Relaxed structures: P63mc CuI(0001)A on R-3c Al2O3(0001)

4 cells of CuI(0001)A on 3 of Al2O3(0001), with [1-210] along [10-10]; the film is strained by −2.5% and −2.5% in the plane and +2.0% along its normal. The learned potential PET-MAD placed the film on the substrate, for up to three pairs of terminations. DFT then relaxed up to 6 Å on each side of the interface, with the rest of the substrate held and the rest of the film rigid, and the same atoms of each slab alone.

The interface (48 Al, 28 Cu, 28 I and 72 O atoms), relaxed in r2SCAN+rVV10:
176
Lattice="0 8.2256 0 -7.1236 -4.1128 0 0 0 56" pbc="T T F"
Al -2.374 -1.37 7.601
Al -4.748 2.742 7.601
Al 0.001 2.742 7.601
O -6.32 -2.845 7.794
O -4.053 -1.332 7.793
O -6.249 0.062 7.794
O -1.5 0.062 7.794
O -3.945 1.268 7.794
O -6.427 2.781 7.793
O -1.678 2.781 7.793
O -3.874 4.175 7.794
O -1.571 5.381 7.794
Al -2.374 1.37 8.676
Al -4.749 5.483 8.676
Al 0 5.483 8.676
Al -4.749 0 8.94
Al 0 0 8.94
Al -2.374 4.112 8.94
O -5.489 -1.463 9.94
O -3.112 0.089 9.94
O -5.646 1.371 9.941
O -0.896 1.371 9.941
O -3.115 2.649 9.94
O -5.486 4.202 9.94
O -0.737 4.202 9.94
O -3.271 5.484 9.941
O -0.74 6.762 9.94
Al -4.749 2.741 10.815
Al 0 2.741 10.815
Al -2.374 6.854 10.815
Al -4.749 -2.742 11.272
Al -2.375 1.371 11.272
Al 0 5.484 11.272
O -6.396 -2.631 12.117
O -3.829 -1.371 12.117
O -6.396 -0.111 12.117
O -1.647 -0.111 12.117
O -4.022 1.482 12.117
O -6.203 2.742 12.117
O -1.454 2.742 12.117
O -4.022 4.001 12.117
O -1.647 5.595 12.117
Al -4.749 0 12.956
Al 0 0 12.956
Al -2.374 4.113 12.956
Al -2.374 -1.371 13.438
Al -4.749 2.742 13.438
Al 0 2.742 13.438
O -5.476 -1.259 14.276
O -3.295 0 14.276
O -5.476 1.26 14.276
O -0.727 1.259 14.276
O -3.102 2.853 14.276
O -5.669 4.113 14.276
O -0.92 4.113 14.276
O -3.102 5.372 14.276
O -0.727 6.966 14.276
Al -4.749 -2.742 15.114
Al -2.374 1.371 15.114
Al 0 5.484 15.114
Al -4.749 0 15.597
Al 0 0 15.597
Al -2.374 4.113 15.597
O -6.203 -2.742 16.435
O -4.022 -1.482 16.435
O -6.396 0.111 16.435
O -1.647 0.111 16.435
O -3.829 1.371 16.435
O -6.396 2.63 16.435
O -1.647 2.631 16.435
O -4.022 4.224 16.435
O -1.454 5.484 16.435
Al -2.374 -1.371 17.273
Al -4.749 2.742 17.273
Al 0 2.742 17.273
Al -4.749 -2.742 17.756
Al -2.374 1.371 17.756
Al 0 5.484 17.756
O -5.669 -1.371 18.594
O -3.102 -0.111 18.594
O -5.476 1.482 18.594
O -0.727 1.482 18.594
O -3.295 2.742 18.594
O -5.476 4.001 18.594
O -0.727 4.001 18.594
O -3.102 5.595 18.594
O -0.92 6.855 18.594
Al -4.749 0.002 19.43
Al -7.122 4.112 19.428
Al -2.376 4.112 19.427
Al -7.123 -1.371 19.901
Al -2.375 -1.371 19.915
Al -4.749 2.742 19.916
O -6.384 -2.845 20.746
O -6.214 0.005 20.747
O -1.647 2.839 20.742
O -4.003 -1.284 20.797
O -1.482 -0.004 20.79
O -3.999 1.26 20.765
O -6.407 2.832 20.764
O -3.842 4.133 20.765
O -1.636 5.399 20.791
Al -7.109 1.355 21.746
Al -2.368 1.39 21.743
Al -4.769 -2.748 21.752
Al -7.117 -4.1 22.015
Al -4.764 -0.002 22.021
Al -2.364 4.099 22.013
O -5.465 -1.417 22.894
O -5.618 1.324 22.89
O -0.868 1.329 22.882
O -3.085 2.698 22.884
O -5.545 4.201 22.89
O -0.788 4.198 22.882
O -3.193 0.102 22.979
O -3.234 5.402 22.983
O -0.693 6.83 22.975
Al -4.747 2.742 23.298
Al -0.001 2.74 23.276
Al -2.378 -1.372 23.353
Cu -3.285 0.472 25.048
Cu -0.323 6.806 25.033
Cu -3.382 5.037 25.055
I -4.669 2.741 26.003
I -4.76 -1.329 26.096
I -0.983 0.798 26.079
I -1.071 4.64 26.08
Cu -4.626 -1.364 28.622
Cu -1.06 0.688 28.611
Cu -1.078 4.777 28.612
Cu -4.643 2.739 28.727
I -7.003 -1.379 29.624
I -3.433 0.679 29.601
I -7.032 2.725 29.596
I -3.45 4.801 29.601
Cu -7.011 -1.382 32.167
Cu -3.45 0.674 32.167
Cu -7.011 2.731 32.167
Cu -3.45 4.787 32.167
I -4.636 -1.381 33.158
I -1.075 0.675 33.158
I -4.636 2.732 33.158
I -1.075 4.788 33.158
Cu -4.639 -1.384 35.72
Cu -1.077 0.672 35.72
Cu -4.639 2.729 35.72
Cu -1.077 4.785 35.72
I -7.014 -1.384 36.707
I -3.452 0.672 36.707
I -7.014 2.729 36.707
I -3.452 4.785 36.707
Cu -7.011 -1.382 39.272
Cu -3.45 0.674 39.272
Cu -7.011 2.731 39.272
Cu -3.45 4.787 39.272
I -4.636 -1.381 40.262
I -1.075 0.675 40.262
I -4.636 2.732 40.262
I -1.075 4.788 40.262
Cu -4.639 -1.384 42.825
Cu -1.077 0.672 42.825
Cu -4.639 2.729 42.825
Cu -1.077 4.785 42.825
I -3.452 4.784 43.658
I -7.015 -1.384 43.84
I -3.454 0.672 43.84
I -7.014 2.726 43.844
Cu -3.381 4.707 46.098
Cu -7.058 -1.48 46.431
Cu -3.328 0.664 46.431
Cu -7.05 2.82 46.437
I -4.64 -1.368 47.4
I -4.636 2.705 47.426
I -1.038 4.784 47.435
I -1.065 0.67 47.564
Cu -3.454 4.809 48.399

The strained slab of P63mc CuI(0001)A alone (28 Cu and 28 I atoms), relaxed in r2SCAN+rVV10:
56
Lattice="0 8.2256 0 -7.1236 -4.1128 0 0 0 35.84" pbc="T T F"
I -0.849 1.068 6.665
I -4.409 3.131 6.707
I -4.57 -1.016 6.765
I -0.794 5.033 6.763
Cu -3.218 1.008 7.614
Cu -6.842 3.101 7.625
Cu -3.16 5.289 7.639
Cu -4.659 -1.587 9.246
Cu -1.114 0.616 9.164
Cu -4.775 2.493 9.172
Cu -1.239 4.664 9.244
I -7.042 -1.436 10.359
I -3.479 0.555 10.38
I -7.102 2.647 10.38
I -3.552 4.608 10.401
Cu -7.006 -1.386 12.944
Cu -3.444 0.67 12.944
Cu -7.006 2.727 12.944
Cu -3.444 4.783 12.944
I -4.631 -1.385 13.935
I -1.069 0.671 13.935
I -4.631 2.728 13.935
I -1.069 4.784 13.935
Cu -4.633 -1.388 16.497
Cu -1.071 0.668 16.497
Cu -4.633 2.725 16.497
Cu -1.071 4.781 16.497
I -7.008 -1.388 17.484
I -3.446 0.668 17.484
I -7.008 2.725 17.484
I -3.446 4.781 17.484
Cu -7.006 -1.386 20.048
Cu -3.444 0.67 20.048
Cu -7.006 2.727 20.048
Cu -3.444 4.783 20.048
I -4.631 -1.385 21.039
I -1.069 0.671 21.039
I -4.631 2.728 21.039
I -1.069 4.784 21.039
Cu -4.633 -1.388 23.602
Cu -1.071 0.668 23.602
Cu -4.633 2.725 23.602
Cu -1.071 4.781 23.602
I -3.447 4.78 24.435
I -7.01 -1.388 24.616
I -3.448 0.668 24.617
I -7.008 2.722 24.62
Cu -3.375 4.703 26.874
Cu -7.052 -1.484 27.207
Cu -3.322 0.66 27.208
Cu -7.044 2.816 27.214
I -4.634 -1.372 28.177
I -4.63 2.701 28.203
I -1.033 4.779 28.212
I -1.06 0.666 28.34
Cu -3.449 4.805 29.176

The interface (48 Al, 28 Cu, 28 I and 72 O atoms), relaxed in r2SCAN+rVV10:
176
Lattice="0 8.2256 0 -7.1236 -4.1128 0 0 0 57.6" pbc="T T F"
Al -2.374 -1.37 7.091
Al -4.748 2.742 7.091
Al 0.001 2.742 7.091
O -6.32 -2.845 7.284
O -4.053 -1.332 7.283
O -6.249 0.062 7.284
O -1.5 0.062 7.284
O -3.945 1.268 7.284
O -6.427 2.781 7.283
O -1.678 2.781 7.283
O -3.874 4.175 7.284
O -1.571 5.381 7.284
Al -2.374 1.37 8.166
Al -4.749 5.483 8.166
Al 0 5.483 8.166
Al -4.749 0 8.43
Al 0 0 8.43
Al -2.374 4.112 8.43
O -5.489 -1.463 9.43
O -3.112 0.089 9.431
O -5.646 1.371 9.432
O -0.896 1.371 9.432
O -3.115 2.649 9.43
O -5.486 4.202 9.431
O -0.737 4.202 9.431
O -3.271 5.484 9.432
O -0.74 6.762 9.43
Al -4.749 2.741 10.305
Al 0 2.741 10.305
Al -2.374 6.854 10.305
Al -4.749 -2.742 10.762
Al -2.375 1.371 10.762
Al 0 5.484 10.762
O -6.396 -2.631 11.608
O -3.829 -1.371 11.608
O -6.396 -0.111 11.608
O -1.647 -0.111 11.608
O -4.022 1.482 11.608
O -6.203 2.742 11.608
O -1.454 2.742 11.608
O -4.022 4.001 11.608
O -1.647 5.595 11.608
Al -4.749 0 12.446
Al 0 0 12.446
Al -2.374 4.113 12.446
Al -2.374 -1.371 12.928
Al -4.749 2.742 12.928
Al 0 2.742 12.928
O -5.476 -1.259 13.767
O -3.295 0 13.767
O -5.476 1.26 13.767
O -0.727 1.259 13.767
O -3.102 2.853 13.767
O -5.669 4.113 13.767
O -0.92 4.113 13.767
O -3.102 5.372 13.767
O -0.727 6.966 13.767
Al -4.749 -2.742 14.605
Al -2.374 1.371 14.605
Al 0 5.484 14.605
Al -4.749 0 15.087
Al 0 0 15.087
Al -2.374 4.113 15.087
O -6.203 -2.742 15.925
O -4.022 -1.482 15.925
O -6.396 0.111 15.925
O -1.647 0.111 15.925
O -3.829 1.371 15.925
O -6.396 2.63 15.925
O -1.647 2.631 15.925
O -4.022 4.224 15.925
O -1.454 5.484 15.925
Al -2.374 -1.371 16.763
Al -4.749 2.742 16.763
Al 0 2.742 16.763
Al -4.749 -2.742 17.246
Al -2.374 1.371 17.246
Al 0 5.484 17.246
O -5.669 -1.371 18.084
O -3.102 -0.111 18.084
O -5.476 1.482 18.084
O -0.727 1.482 18.084
O -3.295 2.742 18.084
O -5.476 4.001 18.084
O -0.727 4.001 18.084
O -3.102 5.595 18.084
O -0.92 6.855 18.084
Al -4.746 0.006 18.934
Al -7.121 4.107 18.937
Al -2.38 4.112 18.933
Al -7.122 -1.372 19.376
Al -2.376 -1.371 19.375
Al -4.749 2.742 19.404
O -4.011 1.263 20.244
O -3.843 4.122 20.247
O -6.39 -2.827 20.277
O -3.997 -1.285 20.28
O -6.231 -0.01 20.27
O -1.488 -0.01 20.278
O -6.396 2.843 20.251
O -1.625 2.834 20.265
O -1.638 5.406 20.275
Al -7.115 1.381 21.273
Al -2.388 1.374 21.265
Al -4.746 5.468 21.281
Al -4.751 0.012 21.535
Al -7.112 4.105 21.545
Al -2.385 4.109 21.531
O -5.44 -1.409 22.414
Al -2.379 -1.37 22.445
O -3.187 0.112 22.425
O -5.619 1.326 22.39
O -0.879 1.303 22.414
O -3.092 2.699 22.373
O -5.545 4.198 22.42
O -0.812 4.22 22.41
O -3.251 5.411 22.423
O -0.692 6.815 22.424
Al -0.002 2.743 22.469
Al -4.748 2.736 22.771
I -4.065 2.143 25.438
Cu -5.066 3.144 27.416
I -2.766 -1.103 28.484
I -6.225 -3.144 28.609
I -6.219 1.006 28.574
Cu -1.587 1.061 28.776
I -2.753 3.228 28.876
Cu -5.068 -1.015 29.691
Cu -1.37 5.309 29.688
Cu -2.798 -1.26 31.086
Cu -6.36 0.798 31.123
Cu -6.358 -3.336 31.171
Cu -2.816 2.793 31.351
I -5.178 -1.274 32.346
I -1.617 0.782 32.346
I -5.178 2.838 32.346
I -1.617 4.895 32.346
Cu -5.176 -1.273 34.911
Cu -1.614 0.784 34.911
Cu -5.176 2.84 34.911
Cu -1.614 4.896 34.911
I -6.363 -3.328 35.902
I -2.801 -1.272 35.902
I -6.363 0.785 35.902
I -2.801 2.841 35.902
Cu -6.365 -3.331 38.464
Cu -2.803 -1.274 38.464
Cu -6.365 0.782 38.464
Cu -2.803 2.838 38.464
I -5.178 -1.274 39.451
I -1.617 0.782 39.451
I -5.178 2.838 39.451
I -1.617 4.895 39.451
Cu -5.176 -1.273 42.016
Cu -1.614 0.784 42.016
Cu -5.176 2.84 42.016
Cu -1.614 4.896 42.016
I -6.363 -3.328 43.007
I -2.801 -1.272 43.007
I -6.363 0.785 43.007
I -2.801 2.841 43.007
Cu -6.373 -3.324 45.561
Cu -2.793 -1.259 45.561
Cu -6.36 0.787 45.589
Cu -2.792 2.83 45.56
I -5.168 2.856 46.549
I -1.628 4.897 46.547
I -5.168 -1.283 46.552
I -1.613 0.785 46.56
Cu -4.734 -2.014 48.962
Cu -4.736 3.586 48.956
Cu -2.462 4.898 48.957
Cu -1.603 0.791 49.12
I -6.431 -3.327 50.285
I -2.748 -1.203 50.284
I -2.756 2.776 50.29

The strained slab of P63mc CuI(0001)A alone (28 Cu and 28 I atoms), relaxed in r2SCAN+rVV10:
56
Lattice="0 8.2256 0 -7.1236 -4.1128 0 0 0 38.4" pbc="T T F"
I -5.253 2.945 6.624
Cu -5.528 2.949 9.011
I -3.192 -1.172 10.08
I -3.116 2.943 10.081
I -6.719 -3.278 10.202
I -6.711 0.946 10.199
Cu -5.591 -1.169 11.135
Cu -2.042 0.873 11.145
Cu -2.031 5.007 11.142
Cu -2.647 -1.175 12.617
Cu -2.691 2.941 12.606
Cu -6.181 -3.204 12.682
Cu -6.182 0.857 12.68
I -5.067 -1.176 13.846
I -1.506 0.88 13.846
I -5.067 2.937 13.846
I -1.506 4.993 13.846
Cu -5.065 -1.174 16.411
Cu -1.503 0.882 16.411
Cu -5.065 2.938 16.411
Cu -1.503 4.995 16.411
I -6.252 -3.229 17.402
I -2.69 -1.173 17.402
I -6.252 0.883 17.402
I -2.69 2.94 17.402
Cu -6.254 -3.232 19.964
Cu -2.692 -1.176 19.964
Cu -6.254 0.88 19.964
Cu -2.692 2.937 19.964
I -5.067 -1.176 20.951
I -1.506 0.88 20.951
I -5.067 2.937 20.951
I -1.506 4.993 20.951
Cu -5.065 -1.174 23.516
Cu -1.503 0.882 23.516
Cu -5.065 2.938 23.516
Cu -1.503 4.995 23.516
I -6.252 -3.229 24.507
I -2.69 -1.173 24.507
I -6.252 0.883 24.507
I -2.69 2.94 24.507
Cu -6.262 -3.226 27.061
Cu -2.682 -1.161 27.061
Cu -6.248 0.886 27.089
Cu -2.681 2.929 27.06
I -5.057 2.954 28.049
I -1.517 4.996 28.048
I -5.057 -1.185 28.053
I -1.502 0.883 28.06
Cu -4.623 -1.915 30.462
Cu -4.625 3.684 30.456
Cu -2.351 4.996 30.457
Cu -1.492 0.89 30.621
I -6.32 -3.228 31.786
I -2.637 -1.105 31.785
I -2.645 2.875 31.79
